Relaxed point defects in LaCuO2 (R-3m)

Each is one defect in a periodic cell, named by the atoms that it adds and removes. Nearby atoms may have rearranged, and its site needn't be the most stable one. Unless it was free, the lattice is the bulk crystal's, which may come from another functional.

One interstitial O atom (Cu3La3O7, net moment 2 μB), relaxed in r2SCAN with the lattice free:
13
Lattice="0.0001 -2.2718 5.6795 -5.766 1.1997 -11.3338 -0.0002 2.3996 -22.6676" pbc="T T T"
O -5.729 1.384 -26.626
O -3.709 2.349 -24.578
La -5.627 1.288 -19.856
La -1.792 1.288 -19.856
Cu -3.709 0.331 -17.087
O -3.709 0.001 -15.285
O -5.605 1.297 -13.238
O -1.813 1.297 -13.238
Cu -5.377 1.114 -11.433
Cu -2.042 1.114 -11.433
O -3.709 0.051 -11.309
La -3.709 0.082 -8.773
O -1.69 -1.016 -3.958
